Relaxed surfaces of TlAsTeO6 (Imma)

Miller indices refer to the conventional cell with roughly a = 7.1 Å, b = 6.8 Å, c = 9.8 Å. A slab's termination, or an adsorbate's site, needn't be the most stable one. Unless it was free, the lattice is the bulk crystal's, which may come from another functional.

A (121) slab (16 As, 96 O, 16 Te and 16 Tl atoms), relaxed in r2SCAN with the first 50 atoms held:
144
Lattice="12.0903 0 0 3.769 13.3382 0 0 0 26.0751" pbc="T T F"
O 5.945 0.054 11.22
Tl 0.954 2.851 11.206
O 7.829 6.724 11.22
Tl 2.838 9.52 11.206
O 6.791 2.721 11.282
O 8.675 9.39 11.282
O 5.831 5.186 11.463
O 7.716 11.856 11.463
O 11.876 5.477 11.956
O 13.761 12.146 11.956
O 10.703 1.39 12.067
O 12.587 8.06 12.067
Te 7.183 1.08 12.25
Te 9.068 7.749 12.25
O 3.663 0.77 12.433
O 5.548 7.439 12.433
O 4.375 3.353 12.545
O 6.259 10.022 12.545
O 10.42 3.643 13.038
O 12.304 10.312 13.038
O 9.46 6.109 13.218
O 11.345 12.778 13.218
O 8.422 2.106 13.281
Tl 3.207 5.979 13.295
O 10.306 8.775 13.281
Tl 5.091 12.648 13.295
O 5.945 1.486 13.646
O 7.829 8.155 13.646
As 4.161 1.941 13.71
As 10.206 1.941 13.71
Te 11.148 5.276 13.71
As 6.045 8.61 13.71
As 12.09 8.61 13.71
Te 13.033 11.945 13.71
O 2.377 2.397 13.773
O 4.261 9.066 13.773
O 11.99 1.777 14.139
Tl 6.999 4.573 14.124
O 13.874 8.446 14.139
Tl 8.883 11.242 14.124
O 12.836 4.443 14.201
O 14.72 11.112 14.201
O 9.992 0.239 14.382
O 11.876 6.908 14.382
O 3.947 0.53 14.874
O 5.831 7.199 14.874
O 4.658 3.113 14.986
O 6.542 9.782 14.986
Te 1.138 2.802 15.169
Te 3.023 9.471 15.169
O 11.706 4.009 6.712
O 6.756 5.025 6.678
Tl 8.645 8.71 6.719
O 8.658 11.496 6.725
O 13.476 13.073 6.99
O 11.945 6.477 7.153
Tl 2.994 2.342 7.646
Te 12.423 8.324 7.63
Tl 4.31 9.159 7.557
Te 10.88 2.296 7.683
O 10.747 9.102 7.66
O 13.793 10.301 7.67
O 9.196 3.037 7.761
O 6.223 12.291 7.827
O 4.288 5.522 7.855
Tl 7.576 1.177 7.994
As 14.019 11.915 8.013
As 12.12 4.98 8.08
As 5.974 5.181 8.067
O 3.7 11.849 8.139
As 7.856 11.837 8.087
O 1.772 4.829 8.291
O 2.57 7.507 8.255
O 0.945 1.101 8.396
O 11.66 3.481 9.043
O 5.955 3.72 9.035
O 7.83 10.374 9.035
O 6.617 6.378 9.115
O 8.538 13.025 9.103
Te 3 6.032 9.266
Te 4.928 12.836 9.265
O 10.326 1.319 9.463
O 11.47 5.809 9.509
O 12.42 8.269 9.59
O 13.46 12.119 9.628
O 4.391 1.924 10.109
O 6.223 8.61 10.118
O 5.368 11.076 10.116
O 3.471 4.359 10.191
Tl 11.007 10.594 10.193
O 2.483 0.354 10.344
Tl 9.214 4.15 10.269
O 4.307 7.023 10.282
O 13.844 6.316 10.689
O 3.687 13.019 10.706
As 4.203 0.235 10.828
As 10.199 0.21 10.779
Te 5.116 3.545 10.805
As 6.065 6.91 10.807
As 12.076 6.909 10.791
Te 6.978 10.213 10.799
O 8.398 0.651 10.863
O 10.32 7.429 10.872
O 9.632 2.443 15.376
O 11.576 9.135 15.375
O 10.564 5.101 15.544
O 12.372 11.81 15.504
O 6.514 11.948 15.742
O 4.484 5.356 15.933
Tl 9.108 7.604 16.037
Tl 7.073 1.022 16.075
O 1.467 1.073 16.07
O 3.378 7.844 16.061
O 2.365 3.809 16.216
O 4.267 10.634 16.152
O 8.428 4.512 16.398
O 10.283 10.985 16.441
As 10.201 3.643 16.496
As 12.101 10.355 16.514
Te 3.156 0.273 16.604
O 11.932 3.108 16.551
O 13.851 9.933 16.558
As 6.037 10.356 16.565
As 4.152 3.665 16.656
Te 5.032 7.056 16.724
O 6.099 3.394 16.936
Tl 15.1 12.975 17.021
O 7.9 10.002 17.071
O 3.862 1.837 17.332
O 6.78 6.286 17.283
O 5.736 8.795 17.329
O 8.547 12.788 17.458
Te 7.277 4.532 17.871
Te 9.162 11.06 17.939
O 5.706 12.739 18.031
O 9.888 3.361 18.087
O 11.694 9.595 18.098
O 12.176 11.087 18.166
O 6.036 11.368 18.198
O 3.989 4.136 18.259
O 4.298 6.863 18.369
O 10.286 6.623 18.565
Tl 2.229 5.691 18.654
O 9.396 6.131 19.245

A (121) slab (16 As, 96 O, 16 Te and 16 Tl atoms), relaxed in r2SCAN with the first 50 atoms held:
144
Lattice="12.0903 0 0 3.769 13.3382 0 0 0 26.0751" pbc="T T F"
O 5.945 0.054 11.22
Tl 0.954 2.851 11.206
O 7.829 6.724 11.22
Tl 2.838 9.52 11.206
O 6.791 2.721 11.282
O 8.675 9.39 11.282
O 5.831 5.186 11.463
O 7.716 11.856 11.463
O 11.876 5.477 11.956
O 13.761 12.146 11.956
O 10.703 1.39 12.067
O 12.587 8.06 12.067
Te 7.183 1.08 12.25
Te 9.068 7.749 12.25
O 3.663 0.77 12.433
O 5.548 7.439 12.433
O 4.375 3.353 12.545
O 6.259 10.022 12.545
O 10.42 3.643 13.038
O 12.304 10.312 13.038
O 9.46 6.109 13.218
O 11.345 12.778 13.218
O 8.422 2.106 13.281
Tl 3.207 5.979 13.295
O 10.306 8.775 13.281
Tl 5.091 12.648 13.295
O 5.945 1.486 13.646
O 7.829 8.155 13.646
As 4.161 1.941 13.71
As 10.206 1.941 13.71
Te 11.148 5.276 13.71
As 6.045 8.61 13.71
As 12.09 8.61 13.71
Te 13.033 11.945 13.71
O 2.377 2.397 13.773
O 4.261 9.066 13.773
O 11.99 1.777 14.139
Tl 6.999 4.573 14.124
O 13.874 8.446 14.139
Tl 8.883 11.242 14.124
O 12.836 4.443 14.201
O 14.72 11.112 14.201
O 9.992 0.239 14.382
O 11.876 6.908 14.382
O 3.947 0.53 14.874
O 5.831 7.199 14.874
O 4.658 3.113 14.986
O 6.542 9.782 14.986
Te 1.138 2.802 15.169
Te 3.023 9.471 15.169
O 11.704 4.01 6.712
O 6.756 5.024 6.678
Tl 8.643 8.709 6.728
O 8.658 11.495 6.725
O 13.476 13.072 6.991
O 11.947 6.477 7.153
Tl 2.994 2.34 7.647
Te 12.425 8.324 7.63
Tl 4.314 9.16 7.561
Te 10.879 2.296 7.684
O 10.748 9.103 7.663
O 13.791 10.301 7.672
O 9.196 3.038 7.763
O 6.223 12.29 7.827
O 4.288 5.522 7.855
Tl 7.576 1.177 7.995
As 14.019 11.915 8.014
As 12.119 4.98 8.08
As 5.974 5.181 8.067
O 3.7 11.848 8.139
As 7.856 11.837 8.087
O 1.772 4.829 8.291
O 2.57 7.507 8.255
O 0.945 1.1 8.396
O 11.662 3.481 9.043
O 5.955 3.72 9.034
O 7.831 10.374 9.035
O 6.617 6.378 9.115
O 8.538 13.025 9.103
Te 3 6.032 9.266
Te 4.928 12.836 9.265
O 10.326 1.319 9.463
O 11.469 5.809 9.509
O 12.421 8.269 9.591
O 13.46 12.12 9.628
O 4.391 1.924 10.109
O 6.223 8.61 10.118
O 5.368 11.076 10.116
O 3.471 4.359 10.191
Tl 11.005 10.592 10.188
O 2.483 0.353 10.344
Tl 9.214 4.15 10.27
O 4.307 7.024 10.281
O 13.844 6.315 10.689
O 3.688 13.019 10.706
As 4.203 0.235 10.828
As 10.199 0.21 10.779
Te 5.116 3.545 10.805
As 6.065 6.91 10.807
As 12.076 6.909 10.791
Te 6.978 10.213 10.799
O 8.398 0.652 10.863
O 10.32 7.429 10.872
O 9.633 2.444 15.377
O 11.577 9.134 15.376
O 10.565 5.102 15.544
O 12.371 11.81 15.503
O 6.515 11.948 15.743
O 4.482 5.356 15.928
Tl 9.104 7.6 16.041
Tl 7.077 1.022 16.074
O 1.468 1.073 16.071
O 3.378 7.846 16.064
O 2.366 3.807 16.217
O 4.267 10.634 16.152
O 8.431 4.513 16.4
O 10.281 10.983 16.441
As 10.201 3.645 16.498
As 12.101 10.355 16.514
Te 3.157 0.274 16.605
O 11.933 3.109 16.551
O 13.851 9.934 16.557
As 6.037 10.355 16.566
As 4.154 3.667 16.652
Te 5.033 7.053 16.721
O 6.101 3.396 16.924
Tl 15.101 12.973 17.021
O 7.897 10.001 17.072
O 3.865 1.84 17.333
O 6.78 6.282 17.273
O 5.733 8.794 17.329
O 8.547 12.788 17.459
Te 7.275 4.53 17.87
Te 9.161 11.059 17.94
O 5.707 12.739 18.032
O 9.892 3.368 18.09
O 11.696 9.598 18.099
O 12.177 11.09 18.165
O 6.036 11.369 18.199
O 3.996 4.142 18.256
O 4.302 6.845 18.367
Tl 2.207 5.691 18.679
O 10.082 6.767 18.66
O 9.216 6.182 19.301

A (215) slab (14 As, 84 O, 14 Te and 14 Tl atoms), relaxed in r2SCAN with the first 46 atoms held:
126
Lattice="11.8282 0 0 -2.3031 11.9721 0 0 0 25.7047" pbc="T T F"
Tl 0.804 3.015 10.808
O 4.331 6.949 10.816
O 7.168 2.724 10.932
Tl -1.134 6.658 10.94
As -1.316 10.823 10.874
O 11.657 0.24 11.223
O 2.263 10.696 11.215
O 5.61 0.928 11.599
O 9.589 3.987 11.622
O 1.885 8.093 11.552
As 3.9 0.37 11.705
Te 9.814 0.37 11.705
Te 2.748 6.356 11.705
O 7.735 8.725 11.787
O -0.114 11.785 11.81
O 3.611 4.619 11.857
O 7.97 0.5 12.186
O 3.233 2.017 12.195
As 6.812 1.89 12.536
Tl 6.63 6.054 12.47
O -1.672 9.989 12.478
O 1.165 5.763 12.594
Tl 4.692 9.697 12.602
O 10.391 1.763 12.877
O 5.655 3.28 12.885
O 7.711 11.132 13.214
O -0.392 3.967 13.261
O 3.587 7.026 13.284
Te 3.811 3.409 13.367
As 9.725 3.409 13.367
Te 8.574 9.395 13.367
O 1.733 11.765 13.449
O 8.015 2.852 13.472
O 9.436 7.659 13.519
O 1.968 3.539 13.848
O 9.059 5.056 13.856
O 6.457 1.056 14.14
Tl 0.628 9.094 14.132
As 0.81 4.929 14.197
Tl 0.993 0.764 14.263
O 6.991 8.802 14.255
O 4.389 4.802 14.539
O -0.348 6.319 14.547
O 4.012 2.199 14.876
O 5.433 7.006 14.923
O 9.412 10.065 14.946
O -0.737 3.966 6.552
O 6.887 5.681 6.795
Tl 4.462 4.315 7.098
O 2.1 5.332 7.177
O 4.19 0.862 7.251
Tl 11.161 1.535 7.277
O 9.397 5.991 7.608
As 10.74 4.923 7.817
Tl -1.393 8.858 7.788
O 5.908 8.596 7.942
O 1.732 1.854 8.08
O 3.669 6.979 8.214
O 8.102 2.854 8.381
O -0.023 6.096 8.436
Te 7.561 6.173 8.384
As 1.952 6.395 8.413
O 6.664 9.726 8.382
Te 2.9 0.488 8.467
O 1.445 10.611 8.547
Tl 6.602 0.537 8.744
O 1.286 8.021 8.661
O 10.491 3.945 9.242
O 5.874 6.294 9.212
O 8.268 7.759 9.17
O -0.971 11.557 9.24
As 4.81 7.815 9.305
O 3.617 9.245 9.58
O 8.098 5.148 9.903
O 9.21 9.871 9.882
O 3.777 1.046 10.022
Te 8.743 3.284 10.021
O 1.961 5.691 10.044
As 7.479 9.336 10.049
Te 1.744 9.376 9.974
O 9.682 1.582 10.215
O 5.905 8.609 10.476
O -0.153 9.382 10.49
O 6.89 10.969 10.547
Te 4.888 0.513 14.97
As 3.723 6.429 14.996
O 2.007 5.905 15.137
Te 9.608 6.433 15.054
O 9.959 2.787 15.176
O 3.299 10.735 15.346
Tl 8.802 0.339 15.478
O 7.775 6.607 15.5
O 3.01 8.103 15.578
O 0.476 4.094 15.798
As 6.645 7.989 15.853
O 3.281 0.11 15.99
O 5.442 9.375 16.177
O 10.157 7.879 16.322
O 9.773 5.22 16.543
O -0.523 10.1 16.527
O 5.73 1.228 16.601
As 9.436 9.548 16.667
O 8.798 11.404 16.658
Te 10.744 3.488 16.816
O 3.817 5.818 16.791
O 7.784 8.982 16.817
Te 3.655 9.424 16.779
O -0.125 1.818 17.209
Tl 2.384 3.188 17.314
O 1.776 9.713 17.407
As 0.646 11.076 17.355
O 6.344 7.134 17.478
Tl 0.514 6.622 17.581
O 9.149 2.691 17.707
Tl 7.375 3.587 17.935
O 4.274 10.931 17.949
As 5.738 0.445 18.152
O 3.864 8.241 18.23
Te 11.67 0.029 18.314
O 1.784 0.129 18.251
O -0.326 4.264 18.295
Te 4.832 6.397 18.26
O 9.594 9.93 18.413
O 4.117 0.076 18.541
O 5.749 4.585 18.453
O 6.519 1.521 19.102

A (323) slab (14 As, 84 O, 14 Te and 14 Tl atoms), relaxed in r2SCAN with the first 45 atoms held:
126
Lattice="11.8282 0 0 -1.9262 11.9358 0 0 0 25.8488" pbc="T T F"
O 8.017 0.935 10.905
Te 3.278 5.896 10.913
O -1.461 10.857 10.922
Tl 7.16 6.709 11.036
O 4.014 2.45 11.227
O 1.695 6.895 11.293
O 6.373 3.117 11.513
O 2.167 0.848 11.574
As 2.303 2.677 11.747
Te 8.217 2.677 11.747
O 9.589 8.284 11.7
As 1.34 8.645 11.747
O 4.919 9.006 11.794
O 2.439 4.506 11.92
O 10.061 2.237 11.981
O 0.985 10.395 12.201
O 0.592 2.905 12.267
Tl 7.348 10.581 12.457
O 8.418 4.419 12.589
O 4.14 6.433 12.572
Te -0.598 11.394 12.58
Tl 5.21 0.271 12.703
O 0.138 7.948 12.894
O 11.574 0.457 12.96
O 10.119 6.346 13.241
O 2.497 8.615 13.18
O 7.639 1.846 13.367
As 11.218 2.207 13.414
Te 4.341 8.175 13.414
As 10.255 8.175 13.414
O 2.969 2.568 13.461
O 6.185 7.735 13.648
O -1.437 10.004 13.587
O 10.863 3.957 13.868
O 8.545 8.403 13.934
Tl 5.398 4.143 14.124
Te 9.28 4.956 14.247
O 0.264 11.931 14.239
O 4.542 9.917 14.256
Tl 1.334 5.769 14.37
O 10.016 1.51 14.561
O 7.698 5.955 14.627
O 0.548 2.177 14.847
O 6.243 11.844 14.908
O 3.763 7.344 15.034
Tl 9.789 9.315 6.07
O 9.596 6.802 6.382
O 2.103 4.501 6.886
O 7.583 9.243 7.185
O 9.097 3.91 7.314
Tl 1.551 6.826 7.418
O 1.612 1.865 7.717
Te 9.712 5.895 7.924
O 4.511 10.895 7.911
O 7.895 1.782 8.19
O -0.469 5.225 8.292
Te 2.258 3.451 8.354
O -1.326 9.922 8.435
O 3.567 10.017 8.471
O 4.072 3.06 8.609
As 8.001 3.567 8.581
As 7.134 9.706 8.672
O 6.333 3.811 8.834
O 8.111 5.493 8.849
O 6.927 11.418 8.847
Tl 1.055 11.497 8.936
Tl 11.381 1.159 9.233
Te 7.134 0.356 9.292
O 2.412 5.282 9.305
O 9.873 7.325 9.251
O 5.821 8.817 9.303
O 5.537 1.331 9.657
O 3.987 7.375 9.859
Te 10.205 9.071 10.035
O 8.239 9.418 9.964
O 1.571 2.857 10.076
As 5.159 3.129 10.058
O 8.88 3.411 10.082
As 4.198 9.194 10.129
O 0.217 8.656 10.305
O 4.867 4.885 10.528
O 4.678 10.928 10.528
O 2.525 9.438 10.623
Tl -0.42 5.152 11.022
As 7.334 7.727 14.995
Te 2.392 1.721 15.085
As 8.317 1.734 15.065
O 8.442 3.568 15.238
O -0.922 8.03 15.157
O 4.195 1.203 15.376
O 6.97 9.452 15.436
O 6.611 1.921 15.59
Tl 1.607 9.699 15.756
O 10.082 5.521 15.931
Te 5.427 10.416 15.912
O 6.17 6.941 16.147
O 2.519 3.347 16.173
O 3.833 11.392 16.255
O 4.144 5.394 16.5
O 8.447 7.865 16.473
O 1.73 0.729 16.671
As 5.472 1.197 16.784
O 8.997 1.683 16.812
As 4.445 7.163 16.763
Te 10.249 7.268 16.787
O 4.639 8.983 16.922
Tl -0.41 3.186 17.182
O 0.176 6.669 17.176
O 5.025 2.83 17.273
O 2.791 7.454 17.483
O 6.374 10.876 17.568
O -1.106 8.882 17.735
Te 3.535 3.995 17.789
O 4.188 0.327 17.918
Tl 9.802 10.677 17.961
As 2.575 0.754 18.216
O 6.613 1.066 18.154
O 1.737 4.985 18.154
Tl 7.27 6.682 18.168
Te 8.517 0.681 18.328
O 9.338 6.472 18.376
O 5.248 6.858 18.45
O 10.521 0.204 18.528
As 1.504 6.677 18.452
O 2.437 2.318 18.801
O -0.148 11.485 19.03

A (013) slab (8 As, 48 O, 8 Te and 8 Tl atoms), relaxed in r2SCAN with the first 31 atoms held:
72
Lattice="7.0925 0 0 -3.5462 11.2841 0 0 0 26.632" pbc="T T F"
O 3.546 6.918 11.125
Tl 0 3.059 11.328
O -1.338 8.367 11.363
O 1.338 8.367 11.363
O 0 10.42 11.664
As 3.546 0.929 11.846
Te -1.773 6.571 11.846
Te 1.773 6.571 11.846
O 3.546 2.722 12.028
O 2.208 4.776 12.329
O 4.884 4.776 12.329
Tl 3.546 10.083 12.364
O 0 6.224 12.566
O 2.208 0.652 13.081
O 4.884 0.652 13.081
As 3.546 3.983 13.316
O -2.208 7.314 13.551
O 2.208 7.314 13.551
O 0 1.741 14.066
O 2.208 3.19 14.303
O 4.884 3.19 14.303
Tl 0 9.166 14.268
O 3.546 5.243 14.604
Te 1.773 1.394 14.786
Te 5.319 1.394 14.786
As 3.546 7.036 14.786
O 3.546 8.829 14.968
Tl 0 4.906 15.304
O -2.208 10.882 15.269
O 2.208 10.882 15.269
O 3.546 1.047 15.507
Tl 3.539 9.714 6.225
O 1.333 0.089 7.194
O 5.767 0.105 7.196
O 0.001 5.515 7.672
O 3.547 0.872 8.28
O 1.574 2.581 8.654
O 5.513 2.587 8.664
Te 1.75 0.547 8.883
Te 5.344 0.552 8.886
Tl 3.542 3.124 8.878
O 0.002 7.969 9.014
As 0.001 6.272 9.079
O -1.379 10.016 9.436
O 1.383 10.018 9.433
O 0.002 0.459 9.724
O -1.342 5.789 10.109
O 1.343 5.789 10.11
As 0.003 9.276 10.311
O 2.217 1.195 10.676
O 4.883 1.19 10.683
O 2.16 6.758 15.941
O 4.835 6.725 16.129
As 3.522 10.034 16.251
O 1.357 2.171 16.549
O 5.743 2.172 16.542
O -0.033 7.804 17.01
Tl 3.645 4.194 17.121
O -2.213 9.329 17.161
O 2.184 9.256 17.311
O -0.012 0.045 17.649
As -0.001 1.741 17.554
Te 1.752 7.424 17.659
Te -1.822 7.562 17.849
O 1.296 5.479 17.952
O 3.474 7.048 18.413
O -1.24 5.834 18.541
O 0.01 2.568 18.933
Tl -0.863 10.63 19.07
As 0.32 5.685 19.443
O -1.472 8.395 19.437
O 1.04 7.374 19.464

A (111) slab (10 As, 60 O, 10 Te and 10 Tl atoms), relaxed in r2SCAN with the first 33 atoms held:
90
Lattice="9.8103 0 0 -4.6827 10.9491 0 0 0 25.1616" pbc="T T F"
O -0.72 2.962 10.671
As 0.445 4.386 10.761
As 3.009 9.861 10.761
O 1.61 5.81 10.851
O 4.179 6.408 11.119
O 8.461 0.521 11.221
Tl 1.616 0.704 11.234
O 4.58 0.605 11.389
O -0.726 5.483 11.582
O 6.749 6.264 11.758
Te 7.803 2.197 11.857
Te 5.461 7.671 11.857
O 4.174 9.079 11.955
O 1.838 9.86 12.132
O 1.215 3.789 12.325
Tl 4.179 3.69 12.479
O 7.144 3.873 12.493
O -3.067 8.935 12.594
O -0.498 9.533 12.862
As 5.35 0.008 12.952
O 6.515 1.432 13.042
As -1.897 5.482 12.952
O -0.726 2.03 13.31
O -1.127 7.092 13.412
Tl 1.838 7.275 13.425
O 4.803 7.176 13.58
O 4.179 1.105 13.773
O 1.844 1.886 13.949
Te 0.556 3.293 14.048
Te -1.785 8.768 14.048
O -0.732 4.7 14.146
O 6.743 5.482 14.323
O 1.437 10.36 14.516
O -0.765 6.201 6.47
O 3.688 3.024 7.142
O 1.357 4.016 7.148
O 5.801 8.922 7.138
Tl 5.757 4.19 7.314
Te 0.384 5.481 7.612
Te -2.165 10.859 7.694
O 5.978 1.727 8.023
Tl 8.489 1.452 8.118
O 1.801 1.58 8.199
O 1.568 6.821 8.198
O 4.189 7.381 8.449
As 2.766 3.175 8.524
As 5.334 8.777 8.712
O -0.584 10.777 8.757
O 3.472 4.898 8.895
O -3.054 10.081 9.13
O -0.465 5.057 9.21
O 4.2 9.911 9.355
Te 5.295 1.135 9.625
Te 2.947 6.564 9.642
O 1.887 10.635 9.589
O 3.832 2.418 9.786
O 1.524 3.341 9.815
O 6.13 7.987 10.076
O 2.28 8.234 10.299
Tl -0.612 8.142 10.45
O 6.507 2.405 10.463
O -2.47 10.436 14.675
O 4.11 5.354 14.817
O 1.728 4.544 14.929
Tl 4.041 10.703 15
As 3.055 1.068 15.121
As 5.543 6.515 15.078
O -3.003 7.867 15.302
O -0.524 8.631 15.494
O 3.792 2.729 15.607
O -0.11 2.82 15.851
O 2.028 8.342 15.967
Te 3.207 4.423 16.199
O 4.56 7.653 16.167
Te 0.827 9.929 16.309
O 4.112 0.317 16.351
O 1.804 1.037 16.518
Tl -0.848 5.972 16.491
O 5.922 5.382 16.592
O 2.364 6.009 17.005
O 2.25 10.897 16.971
As 3.104 7.579 17.064
As 0.887 2.308 17.2
O 4.782 5.105 17.361
O 2.021 3.588 17.552
Tl -2.291 9.509 17.826
O 0.239 9.281 17.943
O 0.014 1.871 18.473
O 3.273 8.196 18.555
Tl 2.239 10.375 19.376

A (012) slab (12 As, 72 O, 12 Te and 12 Tl atoms), relaxed in r2SCAN with the first 44 atoms held:
108
Lattice="7.0925 0 0 0 16.7221 0 0 0 27.9398" pbc="T T F"
O 3.546 14.87 11.491
O 3.546 10.58 11.642
Tl 0 2.069 11.85
As 0 8.242 11.986
As 3.546 16.603 11.986
Tl 0 14.415 12.121
O 3.546 5.903 12.33
O 3.546 1.614 12.48
O 1.338 7.288 12.818
O 5.754 7.288 12.818
O 1.338 11.479 12.802
O 5.754 11.479 12.802
Te 1.773 5.435 12.978
Te 5.319 5.435 12.978
O 2.208 3.582 13.137
O 4.884 3.582 13.137
O 2.208 16.112 13.153
O 4.884 16.112 13.153
O 0 9.256 13.475
O 0 4.967 13.626
Tl 3.546 13.177 13.834
As 3.546 2.628 13.97
As 0 10.989 13.97
Tl 3.546 8.801 14.105
O 0 0.289 14.314
O 0 12.722 14.464
O 2.208 1.674 14.803
O 4.884 1.674 14.803
O 2.208 5.866 14.787
O 4.884 5.866 14.787
Te 1.773 16.543 14.962
Te 5.319 16.543 14.962
O 1.338 10.498 15.137
O 5.754 10.498 15.137
O 1.338 14.69 15.122
O 5.754 14.69 15.122
O 3.546 3.642 15.46
O 3.546 16.075 15.61
Tl 0 7.563 15.819
As 3.546 5.375 15.954
As 0 13.736 15.954
Tl 0 3.187 16.09
O 3.546 11.397 16.298
O 3.546 7.108 16.449
O 1.226 16.506 7.214
O 5.866 16.506 7.214
As 0 1.26 7.309
O 3.546 0.366 8.503
Tl 3.546 8.919 8.464
O 0 4.944 8.712
O 1.235 1.631 8.807
O 5.857 1.631 8.807
Te 1.779 16.521 9.01
Te 5.314 16.521 9.01
O 2.264 14.654 9.09
O 4.829 14.654 9.09
O 2.139 10.655 9.159
O 4.953 10.655 9.159
Tl 3.546 3.008 9.464
O 0 16.013 9.722
As 3.546 13.89 10.106
As 0 5.543 10.197
O 0 7.212 10.429
O 0 11.615 10.485
O 2.246 12.881 10.777
O 4.847 12.881 10.777
O 2.19 0.282 10.857
O 4.903 0.282 10.857
Te 1.763 10.982 10.909
Te 5.329 10.982 10.909
O 1.349 4.934 11.141
O 5.744 4.934 11.141
O 1.345 9.131 11.219
O 5.748 9.131 11.219
O 1.346 12.781 16.826
O 5.747 12.781 16.826
O 1.376 0.247 16.863
O 5.717 0.247 16.863
Te 1.765 10.874 16.925
Te 5.328 10.874 16.925
O 2.217 4.909 17.07
O 4.875 4.909 17.07
O 2.217 9.085 17.222
O 4.876 9.085 17.222
O 0 14.713 17.521
Tl 3.546 14.173 17.634
O 0 10.546 17.664
As 0 16.422 17.777
As 3.546 7.931 18.017
Tl 3.546 2.691 18.249
O 0 5.475 18.165
O 1.562 3.159 18.763
O 5.531 3.159 18.763
O 2.178 7.077 18.768
O 4.915 7.077 18.768
O 2.212 11.392 18.792
O 4.881 11.392 18.792
Te 1.75 5.168 18.949
Te 5.343 5.168 18.949
O 0 0.029 19.342
O 3.546 4.718 19.466
O 3.546 9.04 19.569
As 3.546 10.716 19.73
Tl 0 12.766 19.713
O 1.34 5.316 20.699
O 5.753 5.316 20.699
O 3.546 11.367 21.198
Tl 0 6.848 21.837

A (130) slab (10 As, 60 O, 10 Te and 10 Tl atoms), relaxed in r2SCAN with the first 32 atoms held:
90
Lattice="9.7914 0 0 -4.8957 11.1655 0 0 0 25.0231" pbc="T T F"
O 1.234 8.655 10.569
O 3.662 7.827 10.833
Te 7.344 0.882 10.967
As 4.896 6.465 10.967
O 6.129 5.103 11.101
O -1.234 4.274 11.365
Tl -3.505 10.358 11.505
O -0.614 10.358 11.505
O 3.247 10.358 11.505
O 3.662 5.277 11.646
O 1.234 4.448 11.91
As 0 3.086 12.044
Te 2.448 8.669 12.044
O 8.558 1.724 12.177
O 6.129 0.895 12.441
Tl -1.391 6.979 12.582
O 1.648 6.979 12.582
O 5.51 6.979 12.582
O 1.234 1.898 12.722
O 3.662 1.069 12.986
Te 2.448 5.29 13.12
As 0 10.872 13.12
O 1.234 9.511 13.254
O 3.662 8.682 13.518
O -0.614 3.6 13.658
O 3.247 3.6 13.658
Tl 6.287 3.6 13.658
O -1.234 9.684 13.799
O -3.662 8.855 14.063
Te 2.448 1.911 14.196
As 4.896 7.493 14.196
O 3.662 6.132 14.33
Tl 8.339 3.069 5.88
O 7.154 1.127 6.229
O 2.824 0.316 6.32
O 3.948 4.979 6.778
O -1.2 7.538 7.326
Tl 1.433 10.958 7.315
O 0.445 2.091 7.37
O 6.014 6.751 7.49
As 4.978 5.445 7.917
Te -2.571 10.991 7.95
O -3.296 9.278 8.02
Tl 1.032 6.679 8.253
O 0.57 9.376 8.252
O 6.088 4.181 8.409
O -1.251 3.404 8.673
Te -2.416 7.578 8.656
As -0.102 2.029 8.924
O -1.107 11.149 9.077
O 1.201 0.557 9.208
O 8.493 0.842 9.393
O -1.665 5.913 9.355
O 4.182 5.873 9.372
O 6.113 0.075 9.774
Te 7.35 4.257 9.905
O -1.323 8.598 9.934
As 0.024 9.806 9.927
O 6.114 7.614 10.131
O 0.645 2.637 10.359
O 6.559 2.571 10.437
Tl 3.566 2.756 10.619
O 1.652 0.191 14.639
O 1.25 5.283 14.606
O 5.58 0.227 14.727
Tl 8.53 0.001 14.805
O 6.078 6.355 15.02
O -1.382 5.391 15.115
As -0.031 4.111 15.298
Te -2.44 9.719 15.275
O 1.237 2.716 15.367
O 3.549 1.861 15.778
O 8.443 2.762 15.828
O -1.672 8.055 15.764
O 4.164 8.103 15.779
O 5.856 2.429 16.039
As 4.875 0.784 16.215
Te -2.372 6.354 16.476
O -1.179 10.532 16.451
O -3.725 9.792 16.735
O 0.348 4.464 16.9
Tl 2.722 4.753 17.004
O 6.628 4.684 17.148
Te 7.22 2.886 17.237
As 4.986 8.496 17.238
O 5.699 0.454 17.602
O 6.008 7.186 17.63
Tl 0.485 8.383 17.627
O -1.197 6.56 17.836
O 3.948 8.974 18.368
